Relaxed surfaces of Sb8Te9 (R-3m)

Miller indices refer to the conventional cell with roughly a = 4.3 Å, c = 102.7 Å. A slab's termination, or an adsorbate's site, needn't be the most stable one. Unless it was free, the lattice is the bulk crystal's, which may come from another functional.

A (0 1 -1 17) slab (24 Sb and 27 Te atoms), relaxed in RPBE with the first 17 atoms held:
51
Lattice="4.2949 0 0 2.1475 40.7625 0 0 0 21.1704" pbc="T T F"
Te 2.147 0.441 10.324
Te 4.295 12.53 10.384
Te 2.147 24.621 10.446
Sb 2.147 29.441 10.461
Te 4.295 36.742 10.526
Sb 2.147 39.096 10.499
Sb 2.147 5.717 10.614
Te 4.295 8.067 10.585
Sb 2.147 10.417 10.556
Te 2.147 20.155 10.645
Sb 4.295 22.497 10.611
Sb 2.147 34.4 10.559
Sb 4.295 17.801 10.671
Sb 4.295 27.455 10.71
Te 4.295 32.275 10.724
Te 4.295 3.604 10.786
Te 2.147 15.693 10.847
Te 4.295 2.517 7.008
Te 2.147 14.533 7.002
Sb 2.147 0.599 7.377
Te 2.147 10.029 7.433
Sb 4.295 12.619 7.441
Sb 2.147 24.765 7.378
Te 4.295 26.75 7.366
Te 2.147 38.758 7.438
Sb 4.295 7.839 7.535
Te 2.147 34.413 7.517
Sb 4.295 36.578 7.468
Te 2.147 5.659 7.643
Te 4.295 17.831 7.632
Sb 2.147 19.929 7.569
Te 4.295 22.268 7.579
Sb 2.147 29.742 7.573
Sb 4.295 31.698 7.665
Te 2.147 10.475 13.528
Sb 2.147 25.199 13.506
Te 2.147 39.066 13.539
Sb 4.295 8.295 13.636
Sb 4.295 27.155 13.597
Te 2.147 34.628 13.591
Sb 4.295 36.968 13.601
Sb 4.295 3.515 13.73
Te 2.147 6.105 13.738
Te 4.295 18.139 13.733
Sb 2.147 20.318 13.702
Te 4.295 22.483 13.654
Sb 2.147 15.535 13.793
Te 2.147 30.147 13.804
Sb 4.295 32.132 13.792
Te 2.147 1.601 14.169
Te 4.295 13.618 14.162

A (0 1 -1 17) slab with N added as an adsorbate (1 N, 48 Sb and 54 Te atoms), relaxed in RPBE with the first 68 atoms held:
103
Lattice="8.5898 0 0 2.1475 40.7625 0 0 0 21.1704" pbc="T T F"
Te 4.295 2.517 5.758
Te 8.59 2.517 5.758
Te 2.147 14.533 5.752
Te 6.442 14.533 5.752
Sb 2.147 0.599 6.127
Sb 6.442 0.599 6.127
Sb 2.147 24.765 6.128
Sb 6.442 24.765 6.128
Te 4.295 26.75 6.116
Te 8.59 26.75 6.116
Te 2.147 10.029 6.183
Te 6.442 10.029 6.183
Sb 4.295 12.619 6.191
Sb 8.59 12.619 6.191
Sb 4.295 36.578 6.218
Sb 8.59 36.578 6.218
Te 2.147 38.758 6.188
Te 6.442 38.758 6.188
Sb 4.295 7.839 6.285
Sb 8.59 7.839 6.285
Sb 2.147 19.929 6.319
Sb 6.442 19.929 6.319
Te 4.295 22.268 6.329
Te 8.59 22.268 6.329
Sb 2.147 29.742 6.323
Sb 6.442 29.742 6.323
Te 2.147 34.413 6.267
Te 6.442 34.413 6.267
Te 2.147 5.659 6.393
Te 6.442 5.659 6.393
Te 4.295 17.831 6.382
Te 8.59 17.831 6.382
Sb 4.295 31.698 6.415
Sb 8.59 31.698 6.415
Te 2.147 0.441 9.074
Te 6.442 0.441 9.074
Te 4.295 12.53 9.134
Te 8.59 12.53 9.134
Te 2.147 24.621 9.196
Te 6.442 24.621 9.196
Sb 2.147 29.441 9.211
Sb 6.442 29.441 9.211
Sb 2.147 39.096 9.249
Sb 6.442 39.096 9.249
Te 4.295 8.067 9.335
Te 8.59 8.067 9.335
Sb 2.147 10.417 9.306
Sb 6.442 10.417 9.306
Sb 2.147 34.4 9.309
Sb 6.442 34.4 9.309
Te 4.295 36.742 9.276
Te 8.59 36.742 9.276
Sb 2.147 5.717 9.364
Sb 6.442 5.717 9.364
Sb 4.295 17.801 9.421
Sb 8.59 17.801 9.421
Te 2.147 20.155 9.395
Te 6.442 20.155 9.395
Sb 4.295 22.497 9.361
Sb 8.59 22.497 9.361
Te 4.295 3.604 9.536
Te 8.59 3.604 9.536
Sb 4.295 27.455 9.46
Sb 8.59 27.455 9.46
Te 4.295 32.275 9.474
Te 8.59 32.275 9.474
Te 2.147 15.693 9.597
Te 6.442 15.693 9.597
N 8.763 27.016 11.548
Te 2.144 10.476 12.274
Te 6.443 10.477 12.274
Sb 6.116 24.991 12.326
Sb 4.187 27.189 12.333
Te 6.408 39.141 12.333
Sb 4.294 8.317 12.378
Sb 8.588 8.276 12.376
Te 8.589 22.548 12.391
Sb 1.65 25.715 12.385
Te 2.144 34.662 12.38
Sb 4.261 36.976 12.382
Sb 8.613 37.261 12.402
Te 2.169 39.162 12.353
Sb 4.295 3.522 12.486
Sb 8.584 3.535 12.485
Te 2.147 6.104 12.49
Te 6.438 6.105 12.488
Te 4.296 18.191 12.548
Sb 2.058 20.137 12.45
Sb 6.448 20.535 12.499
Te 4.332 22.792 12.546
Te 6.39 30.192 12.536
Te 6.402 34.608 12.458
Sb 6.413 15.531 12.562
Sb 2.164 15.618 12.555
Te 8.546 18.221 12.618
Sb 8.538 32.029 12.589
Sb 4.353 32.635 12.61
Te 2.143 1.628 12.983
Te 6.439 1.62 12.964
Te 4.28 13.673 12.992
Te 8.596 13.718 13.029
Te 2.005 30.035 12.983
Sb 8.631 27.987 13.389

A (0 1 -1 17) slab with N added as an adsorbate (1 N, 48 Sb and 54 Te atoms), relaxed in RPBE with the first 68 atoms held:
103
Lattice="8.5898 0 0 2.1475 40.7625 0 0 0 21.1704" pbc="T T F"
Te 4.295 2.517 5.758
Te 8.59 2.517 5.758
Te 2.147 14.533 5.752
Te 6.442 14.533 5.752
Sb 2.147 0.599 6.127
Sb 6.442 0.599 6.127
Sb 2.147 24.765 6.128
Sb 6.442 24.765 6.128
Te 4.295 26.75 6.116
Te 8.59 26.75 6.116
Te 2.147 10.029 6.183
Te 6.442 10.029 6.183
Sb 4.295 12.619 6.191
Sb 8.59 12.619 6.191
Sb 4.295 36.578 6.218
Sb 8.59 36.578 6.218
Te 2.147 38.758 6.188
Te 6.442 38.758 6.188
Sb 4.295 7.839 6.285
Sb 8.59 7.839 6.285
Sb 2.147 19.929 6.319
Sb 6.442 19.929 6.319
Te 4.295 22.268 6.329
Te 8.59 22.268 6.329
Sb 2.147 29.742 6.323
Sb 6.442 29.742 6.323
Te 2.147 34.413 6.267
Te 6.442 34.413 6.267
Te 2.147 5.659 6.393
Te 6.442 5.659 6.393
Te 4.295 17.831 6.382
Te 8.59 17.831 6.382
Sb 4.295 31.698 6.415
Sb 8.59 31.698 6.415
Te 2.147 0.441 9.074
Te 6.442 0.441 9.074
Te 4.295 12.53 9.134
Te 8.59 12.53 9.134
Te 2.147 24.621 9.196
Te 6.442 24.621 9.196
Sb 2.147 29.441 9.211
Sb 6.442 29.441 9.211
Sb 2.147 39.096 9.249
Sb 6.442 39.096 9.249
Te 4.295 8.067 9.335
Te 8.59 8.067 9.335
Sb 2.147 10.417 9.306
Sb 6.442 10.417 9.306
Sb 2.147 34.4 9.309
Sb 6.442 34.4 9.309
Te 4.295 36.742 9.276
Te 8.59 36.742 9.276
Sb 2.147 5.717 9.364
Sb 6.442 5.717 9.364
Sb 4.295 17.801 9.421
Sb 8.59 17.801 9.421
Te 2.147 20.155 9.395
Te 6.442 20.155 9.395
Sb 4.295 22.497 9.361
Sb 8.59 22.497 9.361
Te 4.295 3.604 9.536
Te 8.59 3.604 9.536
Sb 4.295 27.455 9.46
Sb 8.59 27.455 9.46
Te 4.295 32.275 9.474
Te 8.59 32.275 9.474
Te 2.147 15.693 9.597
Te 6.442 15.693 9.597
Te 2.149 10.47 12.279
Te 6.436 10.473 12.278
Te 6.399 39.239 12.317
Sb 4.296 8.289 12.379
Sb 8.588 8.293 12.38
Te 4.382 22.469 12.441
Sb 2.205 25.088 12.363
Sb 4.063 27.349 12.447
Sb 8.378 27.927 12.381
Te 2.054 34.816 12.359
Sb 4.225 37.233 12.383
Sb 8.659 37.164 12.376
Te 2.125 39.223 12.416
Sb 4.288 3.53 12.482
Sb 8.583 3.532 12.482
Te 2.143 6.1 12.49
Te 6.439 6.099 12.491
Sb 2.137 15.538 12.546
Te 8.625 18.115 12.542
Sb 2.296 20.083 12.476
Sb 6.443 20.354 12.487
Te 8.592 22.507 12.524
Sb 6.486 15.468 12.553
Te 4.346 18.109 12.611
Te 6.42 34.436 12.612
Sb 8.43 32.399 12.735
Sb 4.327 32.451 12.679
Te 8.61 13.587 12.946
Sb 7.169 24.899 12.921
N 8.993 25.96 12.891
Te 2.139 1.623 12.965
Te 6.434 1.618 12.967
Te 4.305 13.633 12.969
Te 2.135 29.237 13.323
Te 6.3 30.498 13.251

A (0 1 -1 17) slab (48 Sb and 54 Te atoms), relaxed in RPBE with the first 68 atoms held:
102
Lattice="8.5898 0 0 2.1475 40.7625 0 0 0 21.1704" pbc="T T F"
Te 4.295 2.517 5.758
Te 8.59 2.517 5.758
Te 2.147 14.533 5.752
Te 6.442 14.533 5.752
Sb 2.147 0.599 6.127
Sb 6.442 0.599 6.127
Sb 2.147 24.765 6.128
Sb 6.442 24.765 6.128
Te 4.295 26.75 6.116
Te 8.59 26.75 6.116
Te 2.147 10.029 6.183
Te 6.442 10.029 6.183
Sb 4.295 12.619 6.191
Sb 8.59 12.619 6.191
Sb 4.295 36.578 6.218
Sb 8.59 36.578 6.218
Te 2.147 38.758 6.188
Te 6.442 38.758 6.188
Sb 4.295 7.839 6.285
Sb 8.59 7.839 6.285
Sb 2.147 19.929 6.319
Sb 6.442 19.929 6.319
Te 4.295 22.268 6.329
Te 8.59 22.268 6.329
Sb 2.147 29.742 6.323
Sb 6.442 29.742 6.323
Te 2.147 34.413 6.267
Te 6.442 34.413 6.267
Te 2.147 5.659 6.393
Te 6.442 5.659 6.393
Te 4.295 17.831 6.382
Te 8.59 17.831 6.382
Sb 4.295 31.698 6.415
Sb 8.59 31.698 6.415
Te 2.147 0.441 9.074
Te 6.442 0.441 9.074
Te 4.295 12.53 9.134
Te 8.59 12.53 9.134
Te 2.147 24.621 9.196
Te 6.442 24.621 9.196
Sb 2.147 29.441 9.211
Sb 6.442 29.441 9.211
Sb 2.147 39.096 9.249
Sb 6.442 39.096 9.249
Te 4.295 8.067 9.335
Te 8.59 8.067 9.335
Sb 2.147 10.417 9.306
Sb 6.442 10.417 9.306
Sb 2.147 34.4 9.309
Sb 6.442 34.4 9.309
Te 4.295 36.742 9.276
Te 8.59 36.742 9.276
Sb 2.147 5.717 9.364
Sb 6.442 5.717 9.364
Sb 4.295 17.801 9.421
Sb 8.59 17.801 9.421
Te 2.147 20.155 9.395
Te 6.442 20.155 9.395
Sb 4.295 22.497 9.361
Sb 8.59 22.497 9.361
Te 4.295 3.604 9.536
Te 8.59 3.604 9.536
Sb 4.295 27.455 9.46
Sb 8.59 27.455 9.46
Te 4.295 32.275 9.474
Te 8.59 32.275 9.474
Te 2.147 15.693 9.597
Te 6.442 15.693 9.597
Te 2.146 10.475 12.272
Te 6.446 10.477 12.272
Sb 6.304 24.978 12.298
Sb 2.091 25.341 12.259
Te 2.105 34.691 12.346
Te 6.401 39.122 12.303
Sb 4.292 8.293 12.378
Sb 8.587 8.288 12.378
Te 8.676 22.467 12.409
Sb 4.331 27.102 12.364
Sb 8.751 27.501 12.415
Sb 4.233 36.921 12.378
Sb 8.615 37.2 12.376
Te 2.155 39.125 12.351
Sb 4.292 3.52 12.483
Sb 8.583 3.521 12.485
Te 2.146 6.105 12.489
Te 6.44 6.104 12.487
Te 4.354 18.152 12.533
Sb 2.107 20.138 12.454
Sb 6.509 20.457 12.493
Te 6.378 34.525 12.477
Sb 6.44 15.52 12.559
Sb 2.201 15.591 12.551
Te 8.609 18.193 12.628
Te 4.481 22.777 12.556
Te 6.315 30.229 12.604
Sb 8.544 31.929 12.615
Sb 4.375 32.486 12.565
Te 1.894 29.805 12.87
Te 2.141 1.619 12.97
Te 6.437 1.616 12.955
Te 4.317 13.643 12.966
Te 8.634 13.693 12.999

A (0 1 -1 17) slab with H added as an adsorbate (1 H, 48 Sb and 54 Te atoms), relaxed in RPBE with the first 68 atoms held:
103
Lattice="8.5898 0 0 2.1475 40.7625 0 0 0 21.1704" pbc="T T F"
Te 4.295 2.517 5.758
Te 8.59 2.517 5.758
Te 2.147 14.533 5.752
Te 6.442 14.533 5.752
Sb 2.147 0.599 6.127
Sb 6.442 0.599 6.127
Sb 2.147 24.765 6.128
Sb 6.442 24.765 6.128
Te 4.295 26.75 6.116
Te 8.59 26.75 6.116
Te 2.147 10.029 6.183
Te 6.442 10.029 6.183
Sb 4.295 12.619 6.191
Sb 8.59 12.619 6.191
Sb 4.295 36.578 6.218
Sb 8.59 36.578 6.218
Te 2.147 38.758 6.188
Te 6.442 38.758 6.188
Sb 4.295 7.839 6.285
Sb 8.59 7.839 6.285
Sb 2.147 19.929 6.319
Sb 6.442 19.929 6.319
Te 4.295 22.268 6.329
Te 8.59 22.268 6.329
Sb 2.147 29.742 6.323
Sb 6.442 29.742 6.323
Te 2.147 34.413 6.267
Te 6.442 34.413 6.267
Te 2.147 5.659 6.393
Te 6.442 5.659 6.393
Te 4.295 17.831 6.382
Te 8.59 17.831 6.382
Sb 4.295 31.698 6.415
Sb 8.59 31.698 6.415
Te 2.147 0.441 9.074
Te 6.442 0.441 9.074
Te 4.295 12.53 9.134
Te 8.59 12.53 9.134
Te 2.147 24.621 9.196
Te 6.442 24.621 9.196
Sb 2.147 29.441 9.211
Sb 6.442 29.441 9.211
Sb 2.147 39.096 9.249
Sb 6.442 39.096 9.249
Te 4.295 8.067 9.335
Te 8.59 8.067 9.335
Sb 2.147 10.417 9.306
Sb 6.442 10.417 9.306
Sb 2.147 34.4 9.309
Sb 6.442 34.4 9.309
Te 4.295 36.742 9.276
Te 8.59 36.742 9.276
Sb 2.147 5.717 9.364
Sb 6.442 5.717 9.364
Sb 4.295 17.801 9.421
Sb 8.59 17.801 9.421
Te 2.147 20.155 9.395
Te 6.442 20.155 9.395
Sb 4.295 22.497 9.361
Sb 8.59 22.497 9.361
Te 4.295 3.604 9.536
Te 8.59 3.604 9.536
Sb 4.295 27.455 9.46
Sb 8.59 27.455 9.46
Te 4.295 32.275 9.474
Te 8.59 32.275 9.474
Te 2.147 15.693 9.597
Te 6.442 15.693 9.597
Te 2.147 10.485 12.27
Te 6.442 10.486 12.268
Sb 6.441 25.289 12.285
Te 2.145 34.648 12.34
Te 6.445 34.651 12.338
Te 2.152 39.089 12.284
Te 6.438 39.089 12.285
Sb 4.295 8.303 12.376
Sb 8.59 8.297 12.375
Sb 2.147 20.317 12.438
Te 4.286 22.534 12.402
Te 8.597 22.535 12.402
Sb 4.352 27.305 12.375
Sb 8.529 27.306 12.375
Sb 4.295 36.957 12.354
Sb 8.588 37.028 12.352
Sb 4.294 3.526 12.486
Sb 8.592 3.529 12.486
Te 2.148 6.108 12.484
Te 6.442 6.109 12.484
Sb 2.149 15.582 12.548
Te 4.299 18.164 12.486
Te 8.586 18.164 12.485
Sb 6.442 20.403 12.455
Sb 8.594 32.136 12.54
Sb 4.292 32.2 12.539
Sb 6.443 15.559 12.551
Sb 2.145 25.391 12.647
Te 2.152 30.187 12.581
Te 6.438 30.184 12.603
Te 2.148 1.618 12.948
Te 6.444 1.625 12.947
Te 4.294 13.659 12.947
Te 8.593 13.659 12.949
H 2.146 25.518 14.39

A (0 1 -1 17) slab with H added as an adsorbate (1 H, 48 Sb and 54 Te atoms), relaxed in RPBE with the first 68 atoms held:
103
Lattice="8.5898 0 0 2.1475 40.7625 0 0 0 21.1704" pbc="T T F"
Te 4.295 2.517 5.758
Te 8.59 2.517 5.758
Te 2.147 14.533 5.752
Te 6.442 14.533 5.752
Sb 2.147 0.599 6.127
Sb 6.442 0.599 6.127
Sb 2.147 24.765 6.128
Sb 6.442 24.765 6.128
Te 4.295 26.75 6.116
Te 8.59 26.75 6.116
Te 2.147 10.029 6.183
Te 6.442 10.029 6.183
Sb 4.295 12.619 6.191
Sb 8.59 12.619 6.191
Sb 4.295 36.578 6.218
Sb 8.59 36.578 6.218
Te 2.147 38.758 6.188
Te 6.442 38.758 6.188
Sb 4.295 7.839 6.285
Sb 8.59 7.839 6.285
Sb 2.147 19.929 6.319
Sb 6.442 19.929 6.319
Te 4.295 22.268 6.329
Te 8.59 22.268 6.329
Sb 2.147 29.742 6.323
Sb 6.442 29.742 6.323
Te 2.147 34.413 6.267
Te 6.442 34.413 6.267
Te 2.147 5.659 6.393
Te 6.442 5.659 6.393
Te 4.295 17.831 6.382
Te 8.59 17.831 6.382
Sb 4.295 31.698 6.415
Sb 8.59 31.698 6.415
Te 2.147 0.441 9.074
Te 6.442 0.441 9.074
Te 4.295 12.53 9.134
Te 8.59 12.53 9.134
Te 2.147 24.621 9.196
Te 6.442 24.621 9.196
Sb 2.147 29.441 9.211
Sb 6.442 29.441 9.211
Sb 2.147 39.096 9.249
Sb 6.442 39.096 9.249
Te 4.295 8.067 9.335
Te 8.59 8.067 9.335
Sb 2.147 10.417 9.306
Sb 6.442 10.417 9.306
Sb 2.147 34.4 9.309
Sb 6.442 34.4 9.309
Te 4.295 36.742 9.276
Te 8.59 36.742 9.276
Sb 2.147 5.717 9.364
Sb 6.442 5.717 9.364
Sb 4.295 17.801 9.421
Sb 8.59 17.801 9.421
Te 2.147 20.155 9.395
Te 6.442 20.155 9.395
Sb 4.295 22.497 9.361
Sb 8.59 22.497 9.361
Te 4.295 3.604 9.536
Te 8.59 3.604 9.536
Sb 4.295 27.455 9.46
Sb 8.59 27.455 9.46
Te 4.295 32.275 9.474
Te 8.59 32.275 9.474
Te 2.147 15.693 9.597
Te 6.442 15.693 9.597
Te 2.147 10.502 12.336
Te 6.442 10.505 12.291
Sb 2.147 25.188 12.251
Sb 6.443 25.189 12.251
Sb 4.295 27.147 12.343
Sb 8.59 27.146 12.343
Te 2.15 34.609 12.34
Te 6.438 34.61 12.341
Te 2.137 39.034 12.287
Te 6.453 39.033 12.287
Sb 4.248 8.387 12.397
Sb 8.632 8.389 12.397
Te 4.295 22.493 12.405
Te 8.59 22.493 12.405
Sb 4.294 36.945 12.358
Sb 8.589 36.933 12.357
Sb 4.409 3.72 12.462
Sb 8.477 3.716 12.462
Te 6.443 6.062 12.535
Te 2.147 6.161 12.503
Sb 2.148 15.57 12.549
Sb 6.444 15.57 12.548
Te 4.295 18.148 12.491
Te 8.59 18.148 12.49
Sb 2.148 20.33 12.455
Sb 6.443 20.328 12.454
Te 2.147 30.138 12.548
Te 6.443 30.138 12.548
Sb 4.294 32.124 12.544
Sb 8.589 32.124 12.543
Te 2.15 1.58 12.861
Te 6.444 1.749 12.991
Te 4.297 13.668 12.982
Te 8.591 13.667 12.982
H 2.142 2.015 14.489

A (0 1 -1 17) slab with H added as an adsorbate (1 H, 48 Sb and 54 Te atoms), relaxed in RPBE with the first 68 atoms held:
103
Lattice="8.5898 0 0 2.1475 40.7625 0 0 0 21.1704" pbc="T T F"
Te 4.295 2.517 5.758
Te 8.59 2.517 5.758
Te 2.147 14.533 5.752
Te 6.442 14.533 5.752
Sb 2.147 0.599 6.127
Sb 6.442 0.599 6.127
Sb 2.147 24.765 6.128
Sb 6.442 24.765 6.128
Te 4.295 26.75 6.116
Te 8.59 26.75 6.116
Te 2.147 10.029 6.183
Te 6.442 10.029 6.183
Sb 4.295 12.619 6.191
Sb 8.59 12.619 6.191
Sb 4.295 36.578 6.218
Sb 8.59 36.578 6.218
Te 2.147 38.758 6.188
Te 6.442 38.758 6.188
Sb 4.295 7.839 6.285
Sb 8.59 7.839 6.285
Sb 2.147 19.929 6.319
Sb 6.442 19.929 6.319
Te 4.295 22.268 6.329
Te 8.59 22.268 6.329
Sb 2.147 29.742 6.323
Sb 6.442 29.742 6.323
Te 2.147 34.413 6.267
Te 6.442 34.413 6.267
Te 2.147 5.659 6.393
Te 6.442 5.659 6.393
Te 4.295 17.831 6.382
Te 8.59 17.831 6.382
Sb 4.295 31.698 6.415
Sb 8.59 31.698 6.415
Te 2.147 0.441 9.074
Te 6.442 0.441 9.074
Te 4.295 12.53 9.134
Te 8.59 12.53 9.134
Te 2.147 24.621 9.196
Te 6.442 24.621 9.196
Sb 2.147 29.441 9.211
Sb 6.442 29.441 9.211
Sb 2.147 39.096 9.249
Sb 6.442 39.096 9.249
Te 4.295 8.067 9.335
Te 8.59 8.067 9.335
Sb 2.147 10.417 9.306
Sb 6.442 10.417 9.306
Sb 2.147 34.4 9.309
Sb 6.442 34.4 9.309
Te 4.295 36.742 9.276
Te 8.59 36.742 9.276
Sb 2.147 5.717 9.364
Sb 6.442 5.717 9.364
Sb 4.295 17.801 9.421
Sb 8.59 17.801 9.421
Te 2.147 20.155 9.395
Te 6.442 20.155 9.395
Sb 4.295 22.497 9.361
Sb 8.59 22.497 9.361
Te 4.295 3.604 9.536
Te 8.59 3.604 9.536
Sb 4.295 27.455 9.46
Sb 8.59 27.455 9.46
Te 4.295 32.275 9.474
Te 8.59 32.275 9.474
Te 2.147 15.693 9.597
Te 6.442 15.693 9.597
H 2.145 1.027 11.743
Te 2.147 10.513 12.332
Te 6.444 10.511 12.29
Sb 2.15 25.185 12.252
Sb 6.44 25.188 12.251
Sb 4.294 27.149 12.343
Sb 8.591 27.142 12.342
Te 2.148 34.617 12.343
Te 6.44 34.617 12.343
Te 2.134 39.045 12.287
Te 6.455 39.045 12.286
Sb 4.254 8.402 12.395
Sb 8.637 8.388 12.396
Te 4.296 22.493 12.405
Te 8.589 22.494 12.405
Sb 8.589 36.881 12.358
Sb 4.294 37.012 12.358
Sb 4.412 3.732 12.479
Sb 8.475 3.742 12.477
Te 6.442 6.085 12.538
Te 2.15 6.164 12.513
Sb 6.442 15.577 12.549
Te 4.295 18.149 12.491
Te 8.591 18.148 12.491
Sb 2.147 20.337 12.455
Sb 6.443 20.321 12.453
Sb 4.294 32.07 12.546
Sb 8.588 32.178 12.54
Sb 2.148 15.572 12.552
Te 2.135 30.139 12.555
Te 6.454 30.139 12.556
Te 6.446 1.774 13.046
Te 4.296 13.671 12.986
Te 8.59 13.673 12.989
Te 2.147 1.69 13.287

A (0 1 -1 17) slab (48 Sb and 54 Te atoms), relaxed in RPBE with the first 68 atoms held:
102
Lattice="8.5898 0 0 2.1475 40.7625 0 0 0 21.1704" pbc="T T F"
Te 4.295 2.517 5.758
Te 8.59 2.517 5.758
Te 2.147 14.533 5.752
Te 6.442 14.533 5.752
Sb 2.147 0.599 6.127
Sb 6.442 0.599 6.127
Sb 2.147 24.765 6.128
Sb 6.442 24.765 6.128
Te 4.295 26.75 6.116
Te 8.59 26.75 6.116
Te 2.147 10.029 6.183
Te 6.442 10.029 6.183
Sb 4.295 12.619 6.191
Sb 8.59 12.619 6.191
Sb 4.295 36.578 6.218
Sb 8.59 36.578 6.218
Te 2.147 38.758 6.188
Te 6.442 38.758 6.188
Sb 4.295 7.839 6.285
Sb 8.59 7.839 6.285
Sb 2.147 19.929 6.319
Sb 6.442 19.929 6.319
Te 4.295 22.268 6.329
Te 8.59 22.268 6.329
Sb 2.147 29.742 6.323
Sb 6.442 29.742 6.323
Te 2.147 34.413 6.267
Te 6.442 34.413 6.267
Te 2.147 5.659 6.393
Te 6.442 5.659 6.393
Te 4.295 17.831 6.382
Te 8.59 17.831 6.382
Sb 4.295 31.698 6.415
Sb 8.59 31.698 6.415
Te 2.147 0.441 9.074
Te 6.442 0.441 9.074
Te 4.295 12.53 9.134
Te 8.59 12.53 9.134
Te 2.147 24.621 9.196
Te 6.442 24.621 9.196
Sb 2.147 29.441 9.211
Sb 6.442 29.441 9.211
Sb 2.147 39.096 9.249
Sb 6.442 39.096 9.249
Te 4.295 8.067 9.335
Te 8.59 8.067 9.335
Sb 2.147 10.417 9.306
Sb 6.442 10.417 9.306
Sb 2.147 34.4 9.309
Sb 6.442 34.4 9.309
Te 4.295 36.742 9.276
Te 8.59 36.742 9.276
Sb 2.147 5.717 9.364
Sb 6.442 5.717 9.364
Sb 4.295 17.801 9.421
Sb 8.59 17.801 9.421
Te 2.147 20.155 9.395
Te 6.442 20.155 9.395
Sb 4.295 22.497 9.361
Sb 8.59 22.497 9.361
Te 4.295 3.604 9.536
Te 8.59 3.604 9.536
Sb 4.295 27.455 9.46
Sb 8.59 27.455 9.46
Te 4.295 32.275 9.474
Te 8.59 32.275 9.474
Te 2.147 15.693 9.597
Te 6.442 15.693 9.597
Sb 6.443 25.183 12.249
Te 2.147 10.482 12.27
Te 6.442 10.483 12.269
Sb 2.147 25.186 12.251
Sb 4.296 27.143 12.343
Sb 8.589 27.145 12.344
Te 2.147 34.616 12.341
Te 6.442 34.616 12.342
Te 2.147 39.064 12.292
Te 6.442 39.064 12.292
Sb 4.296 8.296 12.374
Sb 8.59 8.298 12.374
Te 4.295 22.49 12.402
Te 8.59 22.489 12.402
Sb 4.294 36.963 12.353
Sb 8.589 36.973 12.352
Sb 4.299 3.527 12.48
Sb 8.588 3.526 12.48
Te 2.148 6.109 12.482
Te 6.443 6.112 12.491
Sb 2.149 15.543 12.546
Sb 6.444 15.542 12.545
Te 4.295 18.142 12.488
Te 8.59 18.142 12.488
Sb 2.148 20.318 12.451
Sb 6.443 20.319 12.451
Te 2.149 30.14 12.54
Te 6.441 30.141 12.542
Sb 4.295 32.136 12.537
Sb 8.59 32.127 12.536
Te 2.148 1.629 12.947
Te 6.443 1.615 12.937
Te 4.296 13.631 12.928
Te 8.592 13.631 12.928
